Relaxed surfaces of Hf3Mo2C4 (C2/m)

Miller indices refer to the conventional cell with roughly a = 10.7 Å, b = 3.2 Å, c = 7.9 Å, beta = 122.9°. A slab's termination, or an adsorbate's site, needn't be the most stable one. Unless it was free, the lattice is the bulk crystal's, which may come from another functional.

A (31-2) slab (16 C, 12 Hf and 8 Mo atoms), relaxed in RPBE:
36
Lattice="6.9645 0 0 -0.2916 7.2815 0 0 0 22.3556" pbc="T T F"
C 2.022 0.65 7.628
C 3.435 3.585 7.594
C 4.713 6.531 7.618
C 0.386 4.987 7.689
Hf 4.188 1.402 7.76
Hf 1.254 2.808 7.804
Mo 5.289 4.579 7.774
Hf 2.563 5.747 7.755
Mo -0.171 7.006 7.976
Mo 4.599 6.604 9.834
C 4.238 1.374 9.99
C 1.32 2.796 9.998
Hf 3.496 3.572 10.024
C 2.626 5.713 9.997
Hf 2.125 0.612 10.058
Hf 0.475 4.944 10.085
C 6.669 7.123 10.056
Mo 6.286 1.906 10.2
Mo 4.171 1.459 12.155
Hf 1.368 2.754 12.297
C 3.497 3.524 12.3
Hf 2.727 5.703 12.271
Hf 6.67 7.075 12.331
C 2.174 0.569 12.358
C 6.219 1.992 12.366
C 0.575 4.934 12.358
Mo 5.567 4.043 12.522
Mo 3.372 3.641 14.379
Hf 2.239 0.557 14.552
Hf 6.269 1.963 14.595
Hf 0.639 4.9 14.601
Mo 4.877 6.067 14.581
C 1.472 2.716 14.727
C 5.453 4.116 14.737
C 2.815 5.66 14.666
C -0.233 7.062 14.761

A (31-2) slab with H added as an adsorbate (16 C, 1 H, 12 Hf and 8 Mo atoms), relaxed in RPBE with the first 18 atoms held:
37
Lattice="6.9645 0 0 -0.2916 7.2815 0 0 0 22.3556" pbc="T T F"
C 3.435 3.585 6.344
C 2.022 0.65 6.378
C 0.386 4.987 6.439
C 4.713 6.531 6.368
Hf 4.188 1.402 6.51
Mo 5.289 4.579 6.524
Hf 2.563 5.747 6.505
Hf 1.254 2.808 6.554
Mo -0.171 7.006 6.726
Mo 4.599 6.604 8.584
C 4.238 1.374 8.74
C 1.32 2.796 8.748
C 2.626 5.713 8.747
Hf 2.125 0.612 8.808
Hf 3.496 3.572 8.774
Hf 0.475 4.944 8.835
C 6.669 7.123 8.806
Mo 6.286 1.906 8.95
Mo 4.169 1.463 10.873
C 3.499 3.534 11.044
Hf 2.737 5.708 11.011
C 2.177 0.567 11.115
C 6.213 1.984 11.133
Hf 1.371 2.752 11.051
C 0.574 4.931 11.112
Hf 6.668 7.067 11.085
Mo 5.566 4.028 11.284
Mo 3.372 3.673 13.126
Hf 2.26 0.539 13.308
Hf 6.278 1.912 13.371
Hf 0.604 4.893 13.351
C 2.798 5.625 13.395
Mo 4.852 6.127 13.383
C 1.497 2.711 13.482
C 5.449 4.096 13.487
C -0.166 7.051 13.515
H 4.511 0.61 13.963

A (31-2) slab with H added as an adsorbate (16 C, 1 H, 12 Hf and 8 Mo atoms), relaxed in RPBE with the first 18 atoms held:
37
Lattice="6.9645 0 0 -0.2916 7.2815 0 0 0 22.3556" pbc="T T F"
C 3.435 3.585 6.344
C 2.022 0.65 6.378
C 0.386 4.987 6.439
C 4.713 6.531 6.368
Hf 4.188 1.402 6.51
Mo 5.289 4.579 6.524
Hf 2.563 5.747 6.505
Hf 1.254 2.808 6.554
Mo -0.171 7.006 6.726
Mo 4.599 6.604 8.584
C 4.238 1.374 8.74
C 1.32 2.796 8.748
C 2.626 5.713 8.747
Hf 2.125 0.612 8.808
Hf 3.496 3.572 8.774
Hf 0.475 4.944 8.835
C 6.669 7.123 8.806
Mo 6.286 1.906 8.95
Mo 4.161 1.472 10.871
Hf 1.367 2.759 11.048
Hf 2.74 5.7 11.029
C 2.178 0.572 11.116
C 6.212 1.99 11.118
C 3.498 3.52 11.054
C 0.59 4.935 11.115
Hf 6.673 7.074 11.078
Mo 5.564 4.051 11.261
Mo 3.4 3.577 13.157
Hf 2.227 0.569 13.311
Hf 6.283 1.968 13.34
Mo 4.879 6.034 13.32
Hf 0.672 4.894 13.351
C 2.824 5.664 13.426
C 1.432 2.713 13.474
C 5.483 4.125 13.467
C -0.247 7.05 13.511
H 4.024 1.811 13.714

A (31-2) slab with H added as an adsorbate (16 C, 1 H, 12 Hf and 8 Mo atoms), relaxed in RPBE with the first 18 atoms held:
37
Lattice="6.9645 0 0 -0.2916 7.2815 0 0 0 22.3556" pbc="T T F"
C 3.435 3.585 6.344
C 2.022 0.65 6.378
C 0.386 4.987 6.439
C 4.713 6.531 6.368
Hf 4.188 1.402 6.51
Mo 5.289 4.579 6.524
Hf 2.563 5.747 6.505
Hf 1.254 2.808 6.554
Mo -0.171 7.006 6.726
Mo 4.599 6.604 8.584
C 4.238 1.374 8.74
C 1.32 2.796 8.748
C 2.626 5.713 8.747
Hf 2.125 0.612 8.808
Hf 3.496 3.572 8.774
Hf 0.475 4.944 8.835
C 6.669 7.123 8.806
Mo 6.286 1.906 8.95
Mo 4.171 1.457 10.904
C 3.497 3.521 11.041
Hf 2.738 5.701 11.01
C 2.171 0.577 11.113
C 6.223 2.003 11.111
Hf 1.372 2.76 11.056
C 0.587 4.937 11.111
Hf 6.673 7.08 11.072
Mo 5.557 4.059 11.254
Mo 3.426 3.661 13.123
Hf 2.26 0.522 13.289
Hf 6.203 1.949 13.309
Hf 0.623 4.933 13.33
Mo 4.871 6.11 13.301
C 2.818 5.666 13.409
C 5.456 4.141 13.461
C -0.226 7.075 13.506
C 1.459 2.71 13.552
H 1.291 2.542 14.662

A (31-2) slab with N added as an adsorbate (16 C, 12 Hf, 8 Mo and 1 N atoms), relaxed in RPBE with the first 18 atoms held:
37
Lattice="6.9645 0 0 -0.2916 7.2815 0 0 0 22.3556" pbc="T T F"
C 3.435 3.585 6.344
C 2.022 0.65 6.378
C 0.386 4.987 6.439
C 4.713 6.531 6.368
Hf 4.188 1.402 6.51
Mo 5.289 4.579 6.524
Hf 2.563 5.747 6.505
Hf 1.254 2.808 6.554
Mo -0.171 7.006 6.726
Mo 4.599 6.604 8.584
C 4.238 1.374 8.74
C 1.32 2.796 8.748
C 2.626 5.713 8.747
Hf 2.125 0.612 8.808
Hf 3.496 3.572 8.774
Hf 0.475 4.944 8.835
C 6.669 7.123 8.806
Mo 6.286 1.906 8.95
Mo 4.169 1.502 10.963
Hf 1.356 2.767 11.041
C 3.491 3.535 11.031
Hf 2.732 5.687 11.022
C 2.173 0.572 11.112
C 6.225 2.003 11.107
C 0.598 4.941 11.123
Hf -0.283 7.072 11.07
Mo 5.569 4.071 11.246
Mo 3.439 3.512 13.099
Hf 2.283 0.59 13.301
N 4.187 1.423 13.331
Hf 6.237 1.947 13.323
Mo 4.85 6.054 13.334
C 1.481 2.735 13.448
Hf 0.666 4.894 13.352
C 2.816 5.624 13.407
C 5.495 4.157 13.474
C 6.682 7.027 13.483
